Relaxed structures: Pmmn Cu3Ge(100) on Pnma YFeO3(110)

2 cells of Cu3Ge(100) on 1 of YFeO3(110), with [010] along [001]; the film is strained by +4.1% and +0.7% in the plane and −1.9% along its normal. The learned potential PET-MAD placed the film on the substrate, for up to three pairs of terminations. DFT then relaxed up to 6 Å on each side of the interface, with the rest of the substrate held and the rest of the film rigid, and the same atoms of each slab alone.

The interface (36 Cu, 20 Fe, 12 Ge, 60 O and 20 Y atoms), relaxed in r2SCAN+rVV10:
148
Lattice="5.2531 0 0 0 9.4075 0 0 0 48" pbc="T T F"
O 0.61 1.928 6.849
Y 5.139 4.022 6.861
O 2.923 3.968 6.961
O 4.502 6.119 7.306
Fe 2.839 5.56 8.027
Fe 0.044 0.779 8.101
Y 2.405 2.622 8.75
O 0.977 4.454 8.666
O 2.099 7.083 8.798
O 4.369 8.872 8.998
O 1.621 0.537 9.118
O 4.559 2.222 9.195
Y 5.238 6.773 9.285
O 3.607 4.76 9.604
Fe 2.664 8.552 9.984
Fe 5.207 3.838 10.255
O 1.542 2.841 10.81
Y 0.096 0.847 10.999
O 0.545 5.492 11.131
O 3.674 7.247 11.201
O 1.065 8.214 11.247
O 3.186 0.557 11.398
Y 2.707 5.218 11.596
O 4.205 3.188 11.783
Fe 2.627 2.211 12.359
Fe 0 6.915 12.359
O 1.009 1.217 12.983
Y 2.527 8.67 13.167
O 2.045 3.862 13.308
O 4.244 5.559 13.472
O 1.617 6.611 13.492
O 4.672 8.308 13.657
Y 5.154 3.5 13.798
O 3.636 1.546 13.982
Fe 0 0.551 14.606
Fe 2.627 5.255 14.606
O 1.617 8.965 15.23
Y 0.099 7.01 15.415
O 0.582 2.202 15.556
O 3.636 3.899 15.72
O 1.009 4.951 15.74
O 3.208 6.648 15.905
Y 2.726 1.84 16.046
O 4.244 9.293 16.23
Fe 0 3.595 16.854
Fe 2.627 8.299 16.854
O 1.009 7.305 17.478
Y 2.527 5.35 17.662
O 2.045 0.542 17.803
O 4.244 2.24 17.968
O 1.617 3.291 17.988
O 4.672 4.988 18.153
Y 5.154 0.18 18.294
O 3.636 7.633 18.478
Fe 2.627 1.935 19.102
Fe 0 6.639 19.102
O 1.617 5.645 19.726
Y 0.099 3.69 19.91
O 0.582 8.29 20.051
O 3.636 0.58 20.216
O 1.009 1.631 20.236
O 3.208 3.328 20.4
Y 2.726 7.928 20.541
O 4.244 5.974 20.725
Fe 0 0.276 21.35
Fe 2.627 4.979 21.35
O 1.009 3.985 21.974
Y 2.527 2.031 22.158
O 2.045 6.63 22.299
O 4.244 8.327 22.463
O 1.617 9.379 22.483
O 4.672 1.669 22.648
Y 5.154 6.268 22.789
O 3.636 4.314 22.973
Fe 5.247 3.347 23.587
Fe 2.628 7.978 23.598
O 1.588 2.323 24.218
Y 0.108 0.32 24.354
O 0.603 4.962 24.568
O 3.67 6.684 24.71
O 3.213 0 24.83
O 1.029 7.703 24.753
Y 2.744 4.649 25.086
O 4.193 2.681 25.178
Fe 2.632 1.645 25.701
Fe 0.054 6.347 26.012
O 1.055 0.658 26.415
Y 2.586 8.102 26.613
O 4.244 4.986 26.827
O 2.031 3.182 27.008
O 1.782 6.026 26.96
Y 5.094 2.98 27.207
O 4.68 7.755 27.188
O 3.694 0.945 27.281
Fe 0.029 9.352 27.909
Fe 2.763 4.922 28.155
O 1.796 8.755 28.661
Y 2.495 1.722 28.899
O 0.321 1.575 28.985
O 3.779 3.555 29
Ge 1.673 8.225 30.442
Cu 0.036 1.32 30.901
Cu 4.179 3.912 30.868
Ge 1.476 4.037 30.898
Cu 2.884 6.131 30.866
Cu 0.274 6.207 30.878
Cu 4.252 8.355 30.991
Cu 2.632 0.844 31.501
Ge 4.135 2.189 32.882
Cu 1.424 2.34 32.934
Cu 0.178 4.556 32.947
Cu 0.49 9.288 32.904
Cu 2.816 4.54 32.952
Ge 4.242 6.734 32.963
Cu 1.555 6.775 33.053
Cu 3.072 8.825 33.236
Cu 2.843 1.294 34.919
Cu 0.189 1.32 34.99
Ge 1.567 3.724 35.03
Cu 4.172 3.656 35.003
Cu 2.936 6.009 35.036
Cu 0.27 5.95 35.053
Cu 4.356 8.32 35.123
Ge 1.577 8.402 35.062
Ge 4.222 2.088 37.041
Ge 4.222 6.792 37.041
Cu 1.6 2.14 37.074
Cu 0.282 4.495 37.072
Cu 2.888 4.495 37.073
Cu 1.6 6.844 37.074
Cu 0.282 9.199 37.072
Cu 2.888 9.199 37.073
Cu 0.249 1.333 39.083
Cu 2.944 1.329 39.085
Cu 4.215 3.611 39.064
Ge 1.591 3.722 39.114
Cu 0.249 6.037 39.083
Cu 2.944 6.033 39.085
Cu 4.215 8.315 39.064
Ge 1.591 8.426 39.114
Cu 1.595 2.131 41.091
Cu 0.251 4.498 41.071
Cu 2.925 4.495 41.076
Cu 1.595 6.835 41.091
Cu 0.251 9.202 41.071
Cu 2.925 9.199 41.076
Ge 4.22 2.112 41.244
Ge 4.22 6.816 41.244

The strained slab of Pmmn Cu3Ge(100) alone (36 Cu and 12 Ge atoms), relaxed in r2SCAN+rVV10:
48
Lattice="5.2531 0 0 0 9.4075 0 0 0 24" pbc="T T F"
Ge 1.551 3.636 6.77
Ge 1.558 8.341 6.77
Cu 2.864 1.244 6.94
Cu 0.251 1.252 6.939
Cu 4.173 3.642 6.917
Cu 0.246 5.942 6.942
Cu 2.858 5.957 6.939
Cu 4.189 8.348 6.916
Ge 4.183 2.071 8.903
Cu 2.824 4.425 8.948
Cu 1.551 6.813 8.95
Ge 4.18 6.777 8.902
Cu 0.283 9.127 8.948
Cu 2.831 9.122 8.949
Cu 1.558 2.108 8.95
Cu 0.276 4.415 8.951
Cu 2.882 1.249 10.965
Cu 0.232 1.253 10.965
Ge 1.554 3.647 11.012
Cu 4.178 3.618 10.98
Cu 0.232 5.954 10.965
Cu 2.882 5.955 10.964
Cu 4.182 8.322 10.979
Ge 1.554 8.35 11.012
Ge 4.186 2.041 12.993
Cu 1.564 2.093 13.026
Cu 0.245 4.448 13.024
Cu 2.852 4.448 13.024
Ge 4.186 6.744 12.993
Cu 1.564 6.797 13.026
Cu 0.245 9.152 13.024
Cu 2.852 9.152 13.024
Cu 0.213 1.286 15.034
Cu 2.908 1.282 15.037
Cu 4.178 3.564 15.015
Cu 0.213 5.99 15.034
Cu 2.908 5.986 15.037
Cu 4.178 8.267 15.015
Ge 1.554 3.675 15.066
Ge 1.554 8.379 15.066
Cu 1.558 2.084 17.043
Cu 2.888 4.448 17.027
Cu 0.215 4.451 17.023
Cu 1.558 6.788 17.043
Cu 0.215 9.155 17.023
Cu 2.888 9.152 17.027
Ge 4.183 2.065 17.195
Ge 4.183 6.768 17.195

The interface (36 Cu, 20 Fe, 12 Ge, 60 O and 20 Y atoms), relaxed in r2SCAN+rVV10:
148
Lattice="5.2531 0 0 0 9.4075 0 0 0 48" pbc="T T F"
O 0.538 9.022 6.817
O 3.393 1.252 7.226
Y 2.548 8.656 7.295
O 3.698 6.58 7.37
Fe 5.028 0.721 8.02
Fe 2.511 5.604 8.306
O 1.206 4.359 8.493
Y 2.589 2.501 8.853
O 1.83 7.228 9.041
O 1.544 0.527 9.238
O 4.13 8.871 9.233
O 4.782 2.257 9.265
Y 4.962 6.833 9.32
O 3.693 4.801 9.602
Fe 0.086 3.873 10.209
Fe 2.529 8.58 10.315
O 1.642 2.903 10.909
Y 0.084 0.934 11.074
O 0.578 5.533 11.123
O 3.618 7.202 11.347
O 3.18 0.582 11.548
O 0.999 8.287 11.474
Y 2.74 5.135 11.697
O 4.251 3.189 11.846
Fe 2.627 2.211 12.481
Fe 0 6.915 12.481
O 1.009 1.217 13.105
Y 2.527 8.67 13.29
O 2.045 3.862 13.431
O 4.244 5.559 13.595
O 1.617 6.611 13.615
O 4.672 8.308 13.78
Y 5.154 3.5 13.921
O 3.636 1.546 14.105
Fe 0 0.551 14.729
Fe 2.627 5.255 14.729
O 1.617 8.965 15.353
Y 0.099 7.01 15.537
O 0.582 2.202 15.678
O 3.636 3.899 15.843
O 1.009 4.951 15.863
O 3.208 6.648 16.028
Y 2.726 1.84 16.168
O 4.244 9.293 16.353
Fe 0 3.595 16.977
Fe 2.627 8.299 16.977
O 1.009 7.305 17.601
Y 2.527 5.35 17.785
O 2.045 0.542 17.926
O 4.244 2.24 18.091
O 1.617 3.291 18.111
O 4.672 4.988 18.275
Y 5.154 0.18 18.416
O 3.636 7.633 18.6
Fe 2.627 1.935 19.224
Fe 0 6.639 19.224
O 1.617 5.645 19.849
Y 0.099 3.69 20.033
O 0.582 8.29 20.174
O 3.636 0.58 20.338
O 1.009 1.631 20.358
O 3.208 3.328 20.523
Y 2.726 7.928 20.664
O 4.244 5.974 20.848
Fe 0 0.276 21.472
Fe 2.627 4.979 21.472
O 1.009 3.985 22.096
Y 2.527 2.031 22.281
O 2.045 6.63 22.422
O 4.244 8.327 22.586
O 1.617 9.379 22.606
O 4.672 1.669 22.771
Y 5.154 6.268 22.912
O 3.636 4.314 23.096
Fe 0.017 3.32 23.708
Fe 2.633 8.033 23.726
O 1.651 2.348 24.333
Y 0.117 0.419 24.553
O 0.578 4.983 24.663
O 3.621 6.633 24.771
O 0.983 7.756 24.895
O 3.218 9.401 25.035
Y 2.719 4.568 25.1
O 4.302 2.638 25.33
Fe 5.171 6.39 25.908
Fe 2.713 1.628 26.018
O 1.041 0.738 26.641
Y 2.394 8.194 26.831
O 2.092 3.274 26.867
O 4.23 4.909 27.059
O 1.6 6.071 27.054
O 4.464 7.644 27.292
Y 5.237 2.843 27.385
O 3.771 1.049 27.605
Fe 2.517 4.699 28.07
Fe 5.103 9.362 28.307
Y 0.059 6.291 28.825
O 1.309 8.251 28.787
O 0.893 4.232 29.029
O 3.361 5.459 29.61
Cu 0.023 1.485 30.707
Ge 2.738 1.587 30.719
Cu 1.542 8.815 30.675
Cu 1.147 3.844 30.906
Cu 3.848 3.75 30.874
Cu 4.125 8.695 30.936
Ge 3.018 6.528 31.117
Cu 0.526 6.686 31.55
Cu 1.349 0.876 32.837
Cu 3.89 0.862 32.937
Cu 2.675 3.041 32.948
Ge 0.062 3.098 32.897
Cu 4.261 5.322 32.877
Cu 1.771 5.297 32.977
Cu 2.509 8.049 33.045
Ge 5.219 8.256 33.151
Cu 0.171 6.361 34.895
Ge 2.639 1.646 35.043
Cu 0.014 1.659 34.978
Cu 1.339 3.981 35.014
Cu 3.99 4.027 34.977
Ge 2.778 6.314 35.007
Cu 1.329 8.81 35.088
Cu 3.909 8.758 35.073
Ge 0.056 3.253 37.03
Ge 0.056 7.957 37.03
Cu 1.369 0.846 37.061
Cu 3.976 0.846 37.062
Cu 2.687 3.2 37.063
Cu 1.369 5.55 37.061
Cu 3.976 5.55 37.062
Cu 2.687 7.904 37.063
Ge 2.678 1.619 39.103
Cu 0.049 1.73 39.053
Cu 1.337 4.008 39.072
Cu 4.032 4.011 39.074
Ge 2.678 6.323 39.103
Cu 0.049 6.434 39.053
Cu 1.337 8.711 39.072
Cu 4.032 8.715 39.074
Cu 1.338 0.842 41.06
Cu 4.012 0.846 41.065
Cu 2.682 3.209 41.08
Cu 1.338 5.546 41.06
Cu 4.012 5.549 41.065
Cu 2.682 7.913 41.08
Ge 0.054 3.229 41.233
Ge 0.054 7.933 41.233
